Relaxed structures from a DFT study of HfF4 adsorbed on Si(100)-(2×1), with one H on each dimer atom

They can include metastable forms and reference structures, such as a clean host or a free molecule. Learned potentials proposed many of the starting structures, and made any amorphous part.

A slab (F4H24HfSi56), relaxed in r2SCAN+rVV10 with the first 32 atoms held:
85
Lattice="10.8715 0 0 0 10.8715 0 0 0 31" pbc="T T F"
H 0.806 0.806 5.006
H 6.239 0.804 5
H 1.912 1.912 5.006
H 7.35 1.914 5
H 3.524 3.524 5.006
H 8.957 3.522 5
H 4.63 4.63 5.006
H 10.068 4.632 5
H 0.804 6.239 5
H 6.242 6.242 5.006
H 7.348 7.348 5.006
H 1.914 7.35 5
H 3.522 8.957 5
H 8.959 8.959 5.006
H 4.632 10.068 5
H 10.066 10.066 5.006
Si 0 0 5.928
Si 5.436 0 5.928
Si 2.718 2.718 5.928
Si 8.154 2.718 5.928
Si 0 5.436 5.928
Si 5.436 5.436 5.928
Si 2.718 8.154 5.928
Si 8.154 8.154 5.928
Si 4.077 1.359 7.287
Si 9.513 1.359 7.287
Si 1.359 4.077 7.287
Si 6.795 4.077 7.287
Si 4.077 6.795 7.287
Si 9.513 6.795 7.287
Si 1.359 9.513 7.287
Si 6.795 9.513 7.287
Si 8.131 0.023 8.645
Si 5.459 2.695 8.645
Si 10.848 2.742 8.642
Si 8.178 5.413 8.642
Si 2.695 5.459 8.645
Si 0.023 8.131 8.645
Si 5.412 8.177 8.642
Si 2.741 10.848 8.643
Si 1.359 1.359 9.915
Si 4.077 4.077 9.92
Si 6.795 6.795 9.915
Si 9.512 9.513 9.92
Si 6.795 1.359 10.087
Si 9.513 4.078 10.082
Si 1.359 6.795 10.085
Si 4.076 9.512 10.082
Si 0.002 0.002 11.233
Si 2.716 2.716 11.233
Si 5.438 5.438 11.233
Si 8.152 8.151 11.233
Si 8.156 2.721 11.485
Si 0 5.436 11.485
Si 2.718 8.154 11.486
Si 5.433 10.869 11.485
Si 9.594 1.289 12.725
Si 3.995 1.429 12.725
Si 1.423 3.992 12.725
Si 6.725 4.159 12.725
Si 4.162 6.73 12.725
Si 9.428 6.859 12.725
Si 6.864 9.431 12.725
Si 1.295 9.598 12.726
Si 4.942 3.211 13.937
Si 3.243 4.91 13.891
Si 10.345 8.679 13.891
Si 8.646 10.378 13.937
Si 2.21 0.508 13.96
Si 0.507 2.21 13.96
Si 7.646 5.943 13.96
Si 5.944 7.646 13.96
H 0.125 2.589 15.35
H 5.298 2.855 15.342
H 2.892 5.261 15.312
H 8.025 5.561 15.35
H 5.564 8.027 15.35
H 10.696 8.328 15.312
H 8.29 10.734 15.342
H 2.591 0.129 15.35
F 2.512 7.947 15.422
F 0.207 5.642 15.478
Hf 1.371 6.806 16.445
F 2.409 5.799 17.66
F 0.362 7.846 17.658

A slab (F4H24HfSi56), relaxed in r2SCAN+rVV10 with the first 32 atoms held:
85
Lattice="10.8715 0 0 0 10.8715 0 0 0 31" pbc="T T F"
H 0.806 0.806 5.006
H 6.239 0.804 5
H 1.912 1.912 5.006
H 7.35 1.914 5
H 3.524 3.524 5.006
H 8.957 3.522 5
H 4.63 4.63 5.006
H 10.068 4.632 5
H 0.804 6.239 5
H 6.242 6.242 5.006
H 7.348 7.348 5.006
H 1.914 7.35 5
H 3.522 8.957 5
H 8.959 8.959 5.006
H 4.632 10.068 5
H 10.066 10.066 5.006
Si 0 0 5.928
Si 5.436 0 5.928
Si 2.718 2.718 5.928
Si 8.154 2.718 5.928
Si 0 5.436 5.928
Si 5.436 5.436 5.928
Si 2.718 8.154 5.928
Si 8.154 8.154 5.928
Si 4.077 1.359 7.287
Si 9.513 1.359 7.287
Si 1.359 4.077 7.287
Si 6.795 4.077 7.287
Si 4.077 6.795 7.287
Si 9.513 6.795 7.287
Si 1.359 9.513 7.287
Si 6.795 9.513 7.287
Si 8.13 0.023 8.642
Si 5.459 2.694 8.645
Si 10.85 2.742 8.643
Si 8.178 5.413 8.645
Si 2.694 5.458 8.643
Si 0.023 8.13 8.645
Si 5.413 8.178 8.642
Si 2.742 10.849 8.645
Si 1.362 1.364 9.918
Si 4.072 4.074 9.918
Si 6.794 6.796 9.917
Si 9.512 9.514 9.917
Si 6.794 1.355 10.084
Si 9.516 4.079 10.084
Si 1.358 6.792 10.084
Si 4.081 9.513 10.085
Si -0.001 0.006 11.229
Si 2.712 2.725 11.242
Si 5.431 5.437 11.228
Si 8.145 8.163 11.235
Si 5.436 0 11.493
Si 8.161 2.711 11.478
Si 0.007 5.429 11.492
Si 2.725 8.146 11.478
Si 9.594 1.284 12.729
Si 3.998 1.438 12.728
Si 1.435 4.002 12.749
Si 6.71 4.134 12.705
Si 4.153 6.714 12.729
Si 9.437 6.872 12.713
Si 6.87 9.438 12.742
Si 1.302 9.598 12.706
Si 2.21 0.509 13.949
Si 4.927 3.227 13.949
Si 7.619 5.945 13.892
Si 10.363 8.689 13.893
Si 0.505 2.211 13.96
Si 3.225 4.931 13.96
Si 5.929 7.651 13.959
Si 8.657 10.379 13.96
F 10.753 5.556 15.244
H 2.589 0.112 15.337
H 5.325 2.848 15.337
H 8 5.499 15.283
H 10.809 8.307 15.284
H 0.123 2.568 15.356
H 2.868 5.313 15.356
H 5.557 7.999 15.359
H 8.308 10.751 15.359
F 8.43 7.878 16.264
Hf 9.768 6.537 16.571
F 8.99 5.238 17.697
F 0.193 7.313 17.7
